Relaxed structures: Fm-3m TiN(100) on I4/mmm Sm2O2Te(103)

12 cells of TiN(100) on 3 of Sm2O2Te(103), with [051] along [3-3-1]; the film is strained by +0.0% and −2.9% in the plane and +0.7% along its normal. The learned potential PET-MAD placed the film on the substrate, for up to three pairs of terminations. DFT then relaxed up to 6 Å on each side of the interface, with the rest of the substrate held and the rest of the film rigid, and the same atoms of each slab alone.

The interface (72 N, 42 O, 42 Sm, 21 Te and 72 Ti atoms), relaxed in r2SCAN+rVV10:
249
Lattice="-5.9871 -8.7185 0 5.9871 -8.7185 0 0 0 44.8" pbc="T T F"
O -1.994 -13.49 6.844
O 1.997 -13.49 6.844
O 0.002 -4.772 6.844
Te -2.007 -9.639 7.448
Te 1.985 -9.639 7.448
Te -0.011 -0.92 7.448
Sm -0.001 -12.741 7.539
Sm -1.997 -4.023 7.539
Sm 1.994 -4.023 7.539
Sm -3.992 -6.894 7.565
Sm -0.001 -6.894 7.565
Sm 3.99 -6.894 7.565
O 0 -14.819 8.207
O -1.995 -6.101 8.207
O 1.996 -6.101 8.207
O -3.991 -7.368 9.675
O 0 -7.368 9.675
O 3.991 -7.368 9.675
Te -1.989 -12.436 10.241
Te 2.002 -12.436 10.241
Sm -3.994 -9.56 10.197
Sm -0.003 -9.56 10.197
Sm 3.989 -9.56 10.197
Te 0.006 -3.718 10.241
Sm -0.002 -15.364 10.399
Sm -1.997 -6.646 10.399
Sm 1.994 -6.646 10.399
O -1.996 -8.77 10.99
O 1.996 -8.77 10.99
O 0 -0.051 10.99
O -3.991 -10.147 12.342
O 0 -10.147 12.342
O 3.991 -10.147 12.342
Sm 0 -12.344 13.012
Sm -1.996 -3.626 13.012
Sm 1.996 -3.626 13.012
Sm -1.996 -9.321 13.122
Sm 1.996 -9.321 13.122
Te -3.991 -6.473 13.067
Te 0 -6.473 13.067
Te 3.991 -6.473 13.067
Sm 0 -0.603 13.122
O -1.996 -11.518 13.793
O 1.996 -11.518 13.793
O 0 -2.799 13.793
O 0 -12.888 15.243
O -1.996 -4.17 15.243
O 1.996 -4.17 15.243
Sm 0 -15.085 15.914
Sm -1.996 -6.367 15.914
Sm 1.996 -6.367 15.914
Sm -1.996 -12.062 16.024
Sm 1.996 -12.062 16.024
Te -3.991 -9.214 15.969
Te 0 -9.214 15.969
Te 3.991 -9.214 15.969
Sm 0 -3.344 16.024
O -1.996 -14.259 16.694
O 1.996 -14.259 16.694
O 0 -5.54 16.694
O 0 -15.629 18.145
O -1.996 -6.911 18.145
O 1.996 -6.911 18.145
Sm -1.996 -9.107 18.815
Sm 1.996 -9.107 18.815
Sm 0 -0.389 18.815
Te 0 -11.955 18.87
Sm -3.991 -6.084 18.925
Sm 0 -6.084 18.925
Sm 3.991 -6.084 18.925
Te -1.996 -3.237 18.87
Te 1.996 -3.237 18.87
O -3.991 -8.281 19.596
O 0 -8.281 19.596
O 3.991 -8.281 19.596
O -1.996 -9.666 21.031
O 1.996 -9.688 21.025
O 0 -0.948 21.03
Sm -1.997 -11.862 21.678
Sm 1.995 -11.879 21.686
Sm 0.002 -3.143 21.678
Te 0.012 -14.705 21.8
Sm 0.004 -8.856 21.83
Sm 3.989 -8.855 21.83
Sm -3.992 -8.819 21.817
Te -2.015 -5.987 21.802
Te 1.992 -5.996 21.782
O -3.991 -11.019 22.45
O 0.01 -11.074 22.465
O 3.982 -11.073 22.465
O -2.033 -12.409 23.901
O 0.037 -3.691 23.902
O 1.997 -12.49 23.977
Sm -3.991 -11.529 24.647
Te 1.997 -8.794 24.587
Te -1.899 -8.721 24.607
Te 5.896 -8.721 24.608
Sm -3.977 -5.901 24.638
Sm 0.082 -5.912 24.629
Sm 3.912 -5.911 24.629
Sm -0.021 -11.638 24.684
Sm -1.974 -2.914 24.681
O -0.164 -13.789 25.363
O -1.836 -5.072 25.354
O 1.996 -4.964 25.378
N 0.431 -6.276 27.325
N 3.558 -6.276 27.326
N -2.497 -12.039 27.371
N 0.509 -12.014 27.421
N 3.481 -12.015 27.42
Ti 1.995 -4.811 27.418
N 0.499 -3.321 27.371
Ti -0.89 -13.537 27.509
Ti 1.995 -7.759 27.549
Ti -1.107 -4.818 27.512
N 0.56 -14.998 27.577
N -5.451 -9.175 27.649
N -2.534 -9.175 27.648
N 0.465 -9.162 27.563
N 3.525 -9.162 27.563
Ti -1.058 -7.745 27.632
Ti 5.048 -7.745 27.633
N -2.559 -6.279 27.574
Ti 1.994 -13.495 27.72
Ti -1.037 -10.572 27.7
Ti 1.995 -10.571 27.656
Ti -3.993 -7.733 27.743
Ti -0.96 -1.854 27.7
Ti -3.992 -10.588 27.758
N -0.996 -13.523 29.602
Ti -2.487 -12.117 29.639
N 1.995 -10.605 29.649
N -0.997 -7.699 29.647
N 1.995 -7.692 29.6
N 4.987 -7.699 29.647
Ti 0.494 -6.24 29.584
Ti 3.495 -6.239 29.585
N -1.002 -4.805 29.602
N 1.995 -4.816 29.567
Ti 0.489 -3.398 29.639
Ti 0.48 -14.959 29.695
N 1.995 -13.51 29.67
Ti 0.481 -12.057 29.661
Ti 3.508 -12.057 29.66
N -3.992 -10.635 29.693
N -1 -10.62 29.668
Ti -5.506 -9.165 29.743
Ti -2.479 -9.165 29.742
Ti 0.498 -9.14 29.677
Ti 3.492 -9.14 29.677
N -3.992 -7.704 29.702
Ti -2.478 -6.24 29.694
N -0.997 -1.901 29.669
Ti -1.006 -13.522 31.722
Ti 1.995 -13.517 31.742
Ti -0.999 -10.618 31.744
Ti 1.995 -10.611 31.738
Ti -0.994 -7.707 31.741
Ti 1.995 -7.704 31.713
Ti 4.984 -7.707 31.741
Ti -0.992 -4.803 31.722
Ti 1.995 -4.807 31.704
Ti -0.999 -1.899 31.744
N 0.497 -14.971 31.807
N -2.496 -12.077 31.781
N 0.497 -12.07 31.795
N 3.493 -12.07 31.795
Ti -3.992 -10.625 31.758
N -5.49 -9.165 31.832
N -2.495 -9.165 31.832
N 0.5 -9.159 31.801
N 3.49 -9.159 31.802
Ti -3.992 -7.715 31.776
N -2.494 -6.253 31.807
N 0.5 -6.254 31.763
N 3.489 -6.254 31.763
N 0.499 -3.358 31.781
Ti 0.498 -14.975 33.908
N -0.998 -13.524 33.876
N 1.996 -13.524 33.876
Ti -2.496 -12.069 33.908
Ti 0.498 -12.069 33.908
Ti 3.491 -12.069 33.908
N -3.991 -10.617 33.876
N -0.998 -10.617 33.876
N 1.996 -10.617 33.876
Ti -5.489 -9.163 33.908
Ti -2.496 -9.163 33.908
Ti 0.498 -9.163 33.908
Ti 3.491 -9.163 33.908
N -3.991 -7.711 33.876
N -0.998 -7.711 33.876
N 1.996 -7.711 33.876
N 4.989 -7.711 33.876
Ti -2.496 -6.257 33.908
Ti 0.498 -6.257 33.908
Ti 3.491 -6.257 33.908
N -0.998 -4.805 33.876
N 1.996 -4.805 33.876
Ti 0.498 -3.351 33.908
N -0.998 -1.899 33.876
N 0.498 -14.977 36.016
Ti -1.001 -13.524 35.994
Ti 1.993 -13.524 35.994
N -2.496 -12.071 36.016
N 0.498 -12.071 36.016
N 3.492 -12.071 36.016
Ti -3.994 -10.618 35.994
Ti -1.001 -10.618 35.994
Ti 1.993 -10.618 35.994
N -5.489 -9.165 36.016
N -2.496 -9.165 36.016
N 0.498 -9.165 36.016
N 3.492 -9.165 36.016
Ti -3.994 -7.712 35.994
Ti -1.001 -7.712 35.994
Ti 1.993 -7.712 35.994
Ti 4.986 -7.712 35.994
N -2.496 -6.259 36.016
N 0.498 -6.259 36.016
N 3.492 -6.259 36.016
Ti -1.001 -4.806 35.994
Ti 1.993 -4.806 35.994
N 0.498 -3.353 36.016
Ti -1.001 -1.899 35.994
Ti 0.498 -14.978 38.011
Ti -2.495 -12.071 38.011
Ti 0.498 -12.071 38.011
Ti 3.492 -12.071 38.011
Ti -5.489 -9.165 38.011
Ti -2.495 -9.165 38.011
Ti 0.498 -9.165 38.011
Ti 3.492 -9.165 38.011
Ti -2.495 -6.259 38.011
Ti 0.498 -6.259 38.011
Ti 3.492 -6.259 38.011
Ti 0.498 -3.353 38.011
N -0.998 -13.523 38.209
N 1.996 -13.523 38.209
N -3.991 -10.617 38.209
N -0.998 -10.617 38.209
N 1.996 -10.617 38.209
N -3.991 -7.711 38.209
N -0.998 -7.711 38.209
N 1.996 -7.711 38.209
N 4.989 -7.711 38.209
N -0.998 -4.804 38.209
N 1.996 -4.804 38.209
N -0.998 -1.898 38.209

The strained slab of Fm-3m TiN(100) alone (72 N and 72 Ti atoms), relaxed in r2SCAN+rVV10:
144
Lattice="-5.9871 -8.7185 0 5.9871 -8.7185 0 0 0 24" pbc="T T F"
N 0.5 -15.012 6.646
N -2.494 -12.106 6.646
N 0.499 -12.106 6.646
N 3.493 -12.106 6.646
N -5.488 -9.199 6.646
N -2.494 -9.199 6.646
N 0.5 -9.199 6.646
N 3.493 -9.199 6.646
N -2.494 -6.293 6.646
N 0.5 -6.293 6.646
N 3.493 -6.293 6.646
N 0.5 -3.387 6.646
Ti -0.997 -13.559 6.832
Ti 1.996 -13.559 6.832
Ti -3.991 -10.652 6.832
Ti -0.997 -10.652 6.832
Ti 1.996 -10.652 6.832
Ti -3.991 -7.746 6.832
Ti -0.997 -7.746 6.832
Ti 1.996 -7.746 6.832
Ti 4.99 -7.746 6.832
Ti -0.997 -4.84 6.832
Ti 1.996 -4.84 6.832
Ti -0.997 -1.934 6.832
N -0.997 -13.558 8.814
N 1.996 -13.558 8.814
N -3.991 -10.652 8.814
N -0.997 -10.652 8.814
N 1.996 -10.652 8.814
N -3.991 -7.746 8.814
N -0.997 -7.746 8.814
N 1.996 -7.746 8.814
N 4.99 -7.746 8.814
N -0.997 -4.84 8.814
N 1.996 -4.84 8.814
N -0.997 -1.934 8.814
Ti 0.5 -15.012 8.852
Ti -2.494 -12.105 8.853
Ti 0.5 -12.105 8.853
Ti 3.493 -12.105 8.853
Ti -5.488 -9.199 8.853
Ti -2.494 -9.199 8.852
Ti 0.5 -9.199 8.853
Ti 3.493 -9.199 8.853
Ti -2.494 -6.293 8.853
Ti 0.5 -6.293 8.853
Ti 3.493 -6.293 8.853
Ti 0.5 -3.387 8.853
Ti -0.997 -13.558 10.903
Ti 1.997 -13.558 10.903
Ti -3.99 -10.652 10.903
Ti -0.997 -10.652 10.903
Ti 1.997 -10.652 10.903
Ti -3.99 -7.746 10.903
Ti -0.997 -7.746 10.903
Ti 1.997 -7.746 10.903
Ti 4.99 -7.746 10.903
Ti -0.997 -4.84 10.903
Ti 1.997 -4.84 10.903
Ti -0.997 -1.933 10.903
N 0.5 -15.011 10.974
N -2.494 -12.105 10.974
N 0.5 -12.105 10.974
N 3.494 -12.105 10.974
N -5.487 -9.199 10.974
N -2.494 -9.199 10.974
N 0.5 -9.199 10.974
N 3.494 -9.199 10.974
N -2.493 -6.293 10.974
N 0.5 -6.293 10.974
N 3.494 -6.293 10.974
N 0.5 -3.387 10.974
N -0.996 -13.559 13.049
N 1.997 -13.559 13.049
N -3.99 -10.653 13.049
N -0.996 -10.653 13.049
N 1.997 -10.653 13.049
N -3.99 -7.747 13.049
N -0.996 -7.747 13.049
N 1.997 -7.747 13.049
N 4.991 -7.747 13.049
N -0.996 -4.84 13.049
N 1.997 -4.84 13.049
N -0.996 -1.934 13.049
Ti 0.499 -15.011 13.081
Ti -2.494 -12.104 13.081
Ti 0.499 -12.104 13.081
Ti 3.493 -12.104 13.081
Ti -5.488 -9.198 13.081
Ti -2.494 -9.198 13.081
Ti 0.499 -9.198 13.081
Ti 3.493 -9.198 13.081
Ti -2.494 -6.292 13.081
Ti 0.499 -6.292 13.081
Ti 3.493 -6.292 13.081
Ti 0.499 -3.386 13.081
N 0.499 -15.013 15.189
Ti -0.999 -13.559 15.167
Ti 1.994 -13.559 15.167
N -2.494 -12.106 15.189
N 0.499 -12.106 15.189
N 3.493 -12.106 15.189
Ti -3.993 -10.653 15.167
Ti -0.999 -10.653 15.167
Ti 1.994 -10.653 15.167
N -5.488 -9.2 15.189
N -2.494 -9.2 15.189
N 0.499 -9.2 15.189
N 3.493 -9.2 15.189
Ti -3.993 -7.747 15.167
Ti -0.999 -7.747 15.167
Ti 1.994 -7.747 15.167
Ti 4.988 -7.747 15.167
N -2.494 -6.294 15.189
N 0.499 -6.294 15.189
N 3.493 -6.294 15.189
Ti -0.999 -4.841 15.167
Ti 1.994 -4.841 15.167
N 0.499 -3.388 15.189
Ti -0.999 -1.935 15.167
Ti 0.5 -15.013 17.184
Ti -2.494 -12.107 17.184
Ti 0.5 -12.107 17.184
Ti 3.493 -12.107 17.184
Ti -5.487 -9.201 17.184
Ti -2.494 -9.201 17.184
Ti 0.5 -9.201 17.184
Ti 3.493 -9.201 17.184
Ti -2.494 -6.294 17.184
Ti 0.5 -6.294 17.184
Ti 3.493 -6.294 17.184
Ti 0.5 -3.388 17.184
N -0.996 -13.558 17.383
N 1.997 -13.558 17.383
N -3.99 -10.652 17.383
N -0.996 -10.652 17.383
N 1.997 -10.652 17.383
N -3.99 -7.746 17.383
N -0.996 -7.746 17.383
N 1.997 -7.746 17.383
N 4.991 -7.746 17.383
N -0.996 -4.84 17.383
N 1.997 -4.84 17.383
N -0.996 -1.933 17.383
